Relaxed structures from a DFT study of a vacancy of Se beside a vacancy of Se across the layer in free-standing monolayer 1T-HfSe2

They can include metastable forms and reference structures, such as a clean host or a free molecule. Learned potentials proposed many of the starting structures, and made any amorphous part.

A slab (Hf36Se70, charge +1, net moment 1 μB), relaxed in HSE06:
106
Lattice="22.623 0 0 -11.3115 19.5921 0 0 0 19" pbc="T T F"
Se 18.837 4.363 7.839
Se 20.811 1.042 7.854
Se 13.187 1.098 7.932
Se 16.972 1.101 7.89
Se 0.078 4.312 7.861
Se 15.08 4.36 7.935
Se -1.893 7.609 7.892
Se 1.91 7.594 7.908
Se 16.962 7.618 7.935
Se -3.783 10.889 7.933
Se 0.001 10.878 7.907
Se 3.782 10.871 7.924
Se 1.888 14.149 7.911
Se 5.674 14.147 7.924
Se -1.898 14.155 7.93
Se -0.01 17.424 7.929
Se 3.778 17.418 7.906
Se 7.576 17.407 7.908
Se 5.547 1.067 8.044
Se 9.392 1.098 7.965
Se 3.715 4.246 7.976
Se 7.499 4.332 7.997
Se 11.294 4.356 7.966
Se 5.643 7.58 7.955
Se 9.414 7.613 7.977
Se 13.186 7.625 7.967
Se 7.547 10.881 7.952
Se 11.31 10.897 7.977
Se 15.072 10.899 7.967
Se -5.681 14.175 7.965
Se 9.454 14.18 7.955
Se 13.195 14.196 7.996
Se -3.799 17.432 7.968
Se -7.576 17.521 8.044
Se 11.375 17.514 7.973
Hf 20.709 3.281 9.269
Hf 18.866 0.014 9.411
Hf -0.004 6.51 9.412
Hf 0.021 0.047 9.498
Hf 7.549 0.006 9.528
Hf 11.317 -0.001 9.496
Hf 1.86 3.224 9.506
Hf 9.418 3.271 9.536
Hf 13.192 3.267 9.503
Hf 16.962 3.26 9.469
Hf -3.77 6.54 9.472
Hf 3.764 6.522 9.499
Hf 7.536 6.523 9.535
Hf 11.31 6.533 9.531
Hf 15.083 6.531 9.506
Hf -5.66 9.801 9.503
Hf -1.876 9.79 9.463
Hf 1.879 9.788 9.465
Hf 5.654 9.794 9.498
Hf 9.425 9.798 9.529
Hf 13.194 9.797 9.531
Hf -3.766 13.056 9.497
Hf 0.003 13.061 9.468
Hf 3.772 13.061 9.469
Hf 7.543 13.066 9.5
Hf 11.317 13.071 9.534
Hf 15.072 13.068 9.537
Hf -5.657 16.316 9.527
Hf -1.886 16.327 9.492
Hf 1.887 16.325 9.467
Hf 5.661 16.336 9.463
Hf 9.433 16.337 9.499
Hf 3.778 19.588 9.463
Hf 5.641 3.253 9.588
Hf -9.424 16.351 9.585
Hf -7.506 19.574 9.733
Se 15.117 2.169 11.033
Se 18.96 2.199 10.955
Se -1.85 5.338 10.955
Se 1.82 5.347 11.028
Se 16.995 5.426 11.03
Se -3.746 8.682 11.034
Se 0.001 8.663 11.003
Se 3.743 8.679 11.044
Se -1.875 11.96 11.033
Se 1.886 11.962 11.022
Se 5.649 11.977 11.046
Se 0.01 15.233 11.032
Se 3.782 15.245 11.021
Se 7.553 15.278 11.043
Se 1.902 18.502 11.032
Se 5.697 18.526 11.002
Se 9.479 18.611 11.024
Se 3.694 2.222 11.143
Se 7.535 2.165 11.107
Se 11.321 2.168 11.066
Se 9.418 5.44 11.092
Se 13.207 5.435 11.069
Se 5.62 5.451 11.09
Se 7.522 8.711 11.074
Se 11.308 8.709 11.088
Se 15.094 8.703 11.069
Se -5.644 11.969 11.066
Se 9.414 11.987 11.074
Se 13.195 11.981 11.092
Se -3.765 15.24 11.064
Se -7.534 15.25 11.107
Se 11.286 15.265 11.09
Se -9.505 18.548 11.137
Se -1.883 18.498 11.063
Se -5.638 18.494 11.161

A slab (Hf36Se70, net moment 2 μB), relaxed in HSE06:
106
Lattice="22.623 0 0 -11.3115 19.5921 0 0 0 19" pbc="T T F"
Se 18.835 4.363 7.841
Se 20.807 1.046 7.876
Se 13.189 1.095 7.942
Se 16.975 1.097 7.905
Se 0.071 4.311 7.878
Se 15.081 4.359 7.94
Se -1.89 7.608 7.903
Se 1.906 7.595 7.919
Se 16.963 7.617 7.94
Se -3.78 10.889 7.941
Se 0.001 10.877 7.913
Se 3.779 10.874 7.935
Se 7.545 10.884 7.947
Se 1.889 14.148 7.926
Se 5.671 14.148 7.937
Se -1.895 14.153 7.941
Se -0.008 17.421 7.941
Se 3.777 17.417 7.915
Se 7.572 17.409 7.924
Se 5.551 1.065 8.039
Se 9.395 1.094 7.968
Se 3.717 4.247 7.966
Se 7.502 4.333 7.993
Se 11.297 4.353 7.957
Se 5.641 7.581 7.956
Se 9.414 7.613 7.974
Se 13.19 7.624 7.964
Se 11.31 10.899 7.975
Se 15.074 10.898 7.958
Se -5.676 14.175 7.97
Se 9.452 14.182 7.96
Se 13.195 14.193 7.996
Se -3.796 17.43 7.967
Se -7.575 17.518 8.041
Se 11.374 17.513 7.969
Hf 20.695 3.288 9.286
Hf 18.867 0.015 9.433
Hf -0.006 6.507 9.429
Hf 0.029 0.037 9.503
Hf 7.545 0.006 9.533
Hf 11.315 -0.001 9.503
Hf 1.873 3.218 9.502
Hf 9.422 3.27 9.535
Hf 13.192 3.268 9.507
Hf 16.957 3.26 9.481
Hf -3.773 6.543 9.48
Hf 3.762 6.522 9.506
Hf 7.536 6.522 9.534
Hf 11.309 6.533 9.527
Hf 15.081 6.531 9.509
Hf -1.878 9.788 9.475
Hf 1.88 9.785 9.476
Hf 5.655 9.791 9.501
Hf 9.428 9.795 9.525
Hf 13.193 9.795 9.528
Hf 16.962 9.801 9.506
Hf -3.767 13.056 9.504
Hf 0.003 13.06 9.483
Hf 3.772 13.06 9.483
Hf 7.544 13.063 9.507
Hf 11.317 13.07 9.536
Hf 15.073 13.065 9.536
Hf -5.656 16.319 9.533
Hf -1.884 16.327 9.503
Hf 1.889 16.325 9.484
Hf 5.663 16.337 9.477
Hf 9.433 16.336 9.511
Hf 3.778 19.59 9.476
Hf 5.645 3.252 9.58
Hf -9.419 16.346 9.583
Hf -7.519 19.582 9.721
Se 18.955 2.201 10.973
Se -1.854 5.341 10.971
Se 1.827 5.34 11.034
Se 16.991 5.429 11.039
Se 0.002 8.66 11.015
Se -1.878 11.959 11.044
Se 1.888 11.959 11.035
Se 3.783 15.242 11.037
Se 1.9 18.504 11.045
Se 5.697 18.526 11.018
Se 9.486 18.608 11.037
Se 3.706 2.221 11.145
Se 7.535 2.167 11.113
Se 11.32 2.169 11.069
Se 15.114 2.171 11.053
Se 5.626 5.448 11.088
Se 9.421 5.44 11.09
Se 13.206 5.436 11.07
Se -3.749 8.682 11.051
Se 3.747 8.675 11.058
Se 7.526 8.709 11.073
Se 11.309 8.708 11.093
Se 15.092 8.703 11.07
Se -5.645 11.969 11.07
Se 5.653 11.973 11.054
Se 9.418 11.983 11.075
Se 13.196 11.979 11.092
Se -7.535 15.248 11.115
Se -3.767 15.241 11.071
Se 0.009 15.233 11.052
Se 7.556 15.275 11.062
Se 11.291 15.26 11.093
Se -9.496 18.54 11.142
Se -1.885 18.499 11.07
Se -5.645 18.499 11.159

A slab (Hf36Se70, charge +2, net moment 2 μB), relaxed in rev-vdW-DF2:
106
Lattice="22.4991 0 0 -11.2495 19.4848 0 0 0 19" pbc="T T F"
Se 18.599 4.417 7.791
Se -0.007 10.817 7.833
Se 1.881 14.069 7.829
Se 3.752 17.33 7.833
Se 9.374 1.124 7.924
Se 13.112 1.122 7.902
Se 16.858 1.122 7.86
Se 3.821 4.352 7.918
Se 14.959 4.364 7.947
Se -1.916 7.571 7.861
Se 1.905 7.564 7.88
Se 5.673 7.574 7.93
Se 16.825 7.595 7.947
Se -3.79 10.816 7.901
Se 3.783 10.811 7.874
Se 7.532 10.806 7.931
Se 9.401 14.032 7.928
Se -5.661 14.052 7.922
Se -1.891 14.064 7.861
Se 5.652 14.05 7.873
Se 11.266 17.248 7.915
Se -3.759 17.326 7.91
Se -0.001 17.338 7.862
Se 7.525 17.3 7.878
Se 5.569 1.06 8.039
Se 20.762 1.098 7.979
Se 0.056 4.201 7.982
Se 7.488 4.332 8.001
Se 11.229 4.355 7.972
Se 9.377 7.575 8.003
Se 13.102 7.59 7.992
Se 11.252 10.824 8.002
Se 14.968 10.829 7.971
Se 13.117 14.082 7.998
Se -7.507 17.38 8.037
Hf 20.351 3.405 9.248
Hf 18.672 0 9.391
Hf -0.038 6.561 9.393
Hf -1.868 9.768 9.429
Hf 1.871 9.772 9.408
Hf 0.015 12.994 9.411
Hf 3.742 12.994 9.421
Hf -1.838 16.216 9.431
Hf 1.879 16.222 9.411
Hf 5.597 16.226 9.407
Hf 3.731 19.466 9.429
Hf 13.085 3.26 9.536
Hf 16.753 3.26 9.518
Hf 2.052 3.55 9.502
Hf 3.826 6.627 9.502
Hf 18.678 6.593 9.518
Hf 5.646 9.778 9.501
Hf 16.844 9.77 9.535
Hf -3.72 12.962 9.465
Hf 7.479 12.953 9.5
Hf -5.554 16.139 9.482
Hf 9.298 16.105 9.499
Hf 11.075 19.182 9.499
Hf -3.629 19.473 9.483
Hf 0.039 19.473 9.467
Hf 5.703 3.248 9.611
Hf 9.394 3.268 9.574
Hf 7.528 6.506 9.594
Hf 11.246 6.51 9.59
Hf 14.962 6.516 9.57
Hf 9.383 9.738 9.58
Hf 13.109 9.738 9.589
Hf 11.254 12.96 9.592
Hf 14.992 12.963 9.572
Hf -9.336 16.17 9.608
Hf -7.227 19.328 9.753
Se 3.614 2.149 11.023
Se 18.804 2.188 10.962
Se -1.868 5.353 10.963
Se 0.008 8.65 11.002
Se -1.843 11.903 11.028
Se 1.872 11.908 10.998
Se 0.022 15.142 11.009
Se 3.748 15.156 10.998
Se 1.895 18.377 11.028
Se 5.637 18.4 11.001
Se -9.43 18.53 11.02
Se 7.515 2.126 11.143
Se 11.262 2.126 11.101
Se 15.001 2.123 11.08
Se 5.599 5.433 11.123
Se 13.125 5.395 11.14
Se 16.883 5.407 11.091
Se 1.859 5.485 11.085
Se -3.713 8.679 11.079
Se 3.723 8.7 11.073
Se 7.472 8.682 11.128
Se 15.015 8.668 11.14
Se -5.585 11.916 11.099
Se 5.593 11.926 11.069
Se 9.342 11.921 11.127
Se -3.701 15.137 11.054
Se -7.458 15.161 11.14
Se 7.452 15.158 11.072
Se 11.22 15.168 11.121
Se -1.835 18.369 11.055
Se 9.304 18.38 11.082
Se 9.372 5.403 11.168
Se 11.243 8.664 11.174
Se 13.131 11.915 11.166
Se -5.475 18.315 11.209

A slab (Hf36Se70, charge +1, net moment 3 μB), relaxed in rev-vdW-DF2:
106
Lattice="22.4991 0 0 -11.2495 19.4848 0 0 0 19" pbc="T T F"
Se 18.602 4.415 7.784
Se -0.004 10.818 7.84
Se 1.883 14.068 7.836
Se 3.754 17.326 7.841
Se 9.372 1.116 7.921
Se 13.114 1.117 7.901
Se 16.859 1.115 7.857
Se 3.807 4.337 7.922
Se 14.961 4.362 7.939
Se -1.911 7.574 7.856
Se 1.904 7.563 7.875
Se 5.667 7.57 7.926
Se 16.828 7.595 7.939
Se -3.785 10.817 7.901
Se 3.78 10.813 7.876
Se 7.529 10.808 7.927
Se 9.403 14.039 7.928
Se -5.655 14.057 7.923
Se -1.885 14.063 7.866
Se 5.651 14.052 7.877
Se -3.755 17.322 7.916
Se 0.003 17.333 7.867
Se 7.527 17.302 7.876
Se 11.272 17.266 7.923
Se 5.57 1.056 8.04
Se 20.764 1.104 7.974
Se 0.05 4.2 7.972
Se 7.484 4.325 7.997
Se 11.229 4.35 7.963
Se 9.374 7.574 7.992
Se 13.104 7.589 7.982
Se 11.253 10.827 7.993
Se 14.972 10.832 7.964
Se 13.122 14.087 7.999
Se -7.504 17.379 8.04
Hf 20.351 3.406 9.244
Hf 18.676 -0.001 9.392
Hf -0.037 6.559 9.391
Hf -1.87 9.769 9.431
Hf 1.872 9.771 9.414
Hf 0.015 12.994 9.422
Hf 3.742 12.994 9.429
Hf -1.838 16.217 9.44
Hf 1.879 16.222 9.423
Hf 5.6 16.226 9.416
Hf 3.729 19.467 9.432
Hf 13.085 3.261 9.53
Hf 16.755 3.259 9.51
Hf 2.033 3.523 9.499
Hf 3.821 6.621 9.499
Hf 18.678 6.593 9.51
Hf 5.644 9.778 9.5
Hf 16.843 9.77 9.53
Hf -3.719 12.963 9.471
Hf 7.479 12.955 9.501
Hf -5.555 16.14 9.491
Hf 9.303 16.112 9.501
Hf 11.092 19.208 9.5
Hf -3.632 19.473 9.49
Hf 0.039 19.472 9.471
Hf 5.697 3.249 9.609
Hf 9.395 3.265 9.568
Hf 7.524 6.507 9.585
Hf 11.244 6.51 9.578
Hf 14.962 6.516 9.561
Hf 9.381 9.738 9.571
Hf 13.109 9.738 9.579
Hf 11.251 12.962 9.586
Hf 14.994 12.963 9.57
Hf -9.339 16.173 9.61
Hf -7.229 19.328 9.757
Se 3.61 2.145 11.027
Se 18.802 2.193 10.961
Se -1.872 5.353 10.961
Se 0.002 8.645 11.002
Se -1.848 11.9 11.037
Se 1.871 11.905 11.008
Se 0.019 15.144 11.019
Se 3.75 15.159 11.008
Se 1.894 18.383 11.037
Se 5.639 18.408 11.004
Se -9.426 18.532 11.029
Se 7.514 2.133 11.143
Se 11.259 2.131 11.099
Se 15 2.132 11.079
Se 5.597 5.431 11.124
Se 13.121 5.4 11.134
Se 16.878 5.41 11.084
Se 1.852 5.466 11.077
Se -3.721 8.676 11.078
Se 3.721 8.694 11.072
Se 7.472 8.681 11.123
Se 15.008 8.669 11.134
Se -5.59 11.916 11.1
Se 5.594 11.925 11.073
Se 9.343 11.92 11.124
Se -3.704 15.138 11.062
Se -7.464 15.158 11.145
Se 7.456 15.163 11.074
Se 11.22 15.169 11.126
Se -1.837 18.371 11.061
Se 9.318 18.396 11.078
Se 9.369 5.406 11.159
Se 11.241 8.665 11.165
Se 13.127 11.915 11.161
Se -5.479 18.318 11.216

A slab (Hf36Se70, net moment 4 μB), relaxed in rev-vdW-DF2:
106
Lattice="22.4991 0 0 -11.2495 19.4848 0 0 0 19" pbc="T T F"
Se 18.604 4.414 7.787
Se 1.88 14.07 7.849
Se 9.374 1.113 7.922
Se 13.115 1.113 7.897
Se 16.857 1.113 7.862
Se 3.805 4.336 7.922
Se 14.962 4.36 7.928
Se -1.911 7.578 7.862
Se 1.904 7.566 7.876
Se 5.664 7.573 7.925
Se 16.83 7.596 7.929
Se -3.782 10.819 7.899
Se -0.005 10.822 7.852
Se 3.779 10.816 7.877
Se 7.526 10.811 7.927
Se 9.399 14.041 7.928
Se -5.652 14.058 7.925
Se -1.883 14.064 7.872
Se 5.649 14.053 7.879
Se -3.753 17.321 7.922
Se 0.004 17.33 7.871
Se 3.751 17.325 7.853
Se 7.525 17.301 7.879
Se 11.273 17.268 7.925
Se 5.572 1.056 8.034
Se 20.761 1.102 7.975
Se 0.05 4.203 7.972
Se 7.485 4.326 7.986
Se 11.23 4.349 7.956
Se 9.373 7.575 7.977
Se 13.103 7.591 7.972
Se 11.251 10.829 7.979
Se 14.974 10.834 7.959
Se 13.121 14.087 7.99
Se -7.503 17.377 8.037
Hf 20.353 3.404 9.25
Hf -0.035 6.566 9.396
Hf -1.872 9.771 9.44
Hf 1.875 9.775 9.423
Hf 0.016 12.994 9.434
Hf 3.742 12.995 9.439
Hf 1.88 16.222 9.434
Hf 5.597 16.222 9.425
Hf 3.726 19.468 9.44
Hf 7.422 19.48 9.399
Hf 13.086 3.26 9.524
Hf 16.753 3.261 9.508
Hf 2.032 3.517 9.499
Hf 3.822 6.619 9.499
Hf 18.676 6.594 9.508
Hf 5.645 9.778 9.501
Hf 16.844 9.77 9.527
Hf -3.719 12.963 9.477
Hf 7.48 12.955 9.503
Hf -5.551 16.139 9.495
Hf 9.304 16.113 9.504
Hf -1.836 16.215 9.451
Hf 11.097 19.213 9.501
Hf -3.628 19.47 9.492
Hf 0.039 19.472 9.474
Hf 5.704 3.253 9.603
Hf 9.399 3.264 9.561
Hf 7.528 6.511 9.577
Hf 11.245 6.51 9.568
Hf 14.961 6.517 9.551
Hf 9.383 9.738 9.564
Hf 13.109 9.739 9.57
Hf 11.25 12.958 9.581
Hf 14.997 12.961 9.565
Hf 13.161 16.166 9.607
Hf -7.23 19.329 9.75
Se 3.617 2.146 11.029
Se 18.803 2.192 10.967
Se -1.87 5.354 10.966
Se 0.004 8.645 11.014
Se -1.848 11.899 11.045
Se 1.874 11.903 11.025
Se 0.022 15.143 11.03
Se 3.753 15.158 11.026
Se 1.895 18.385 11.044
Se 5.64 18.407 11.015
Se -9.423 18.528 11.032
Se 7.519 2.134 11.138
Se 11.261 2.135 11.102
Se 15.001 2.135 11.078
Se 5.601 5.432 11.124
Se 9.374 5.407 11.149
Se 13.122 5.401 11.13
Se 16.877 5.411 11.079
Se 1.853 5.462 11.076
Se -3.722 8.674 11.079
Se 3.726 8.691 11.075
Se 7.477 8.679 11.124
Se 15.008 8.668 11.131
Se -5.592 11.913 11.106
Se 5.599 11.922 11.076
Se 9.346 11.917 11.126
Se -3.704 15.137 11.074
Se -7.462 15.154 11.142
Se 7.461 15.16 11.078
Se 11.221 15.166 11.128
Se -1.836 18.373 11.072
Se 9.322 18.397 11.079
Se 11.245 8.662 11.154
Se 13.13 11.91 11.152
Se -5.479 18.32 11.213
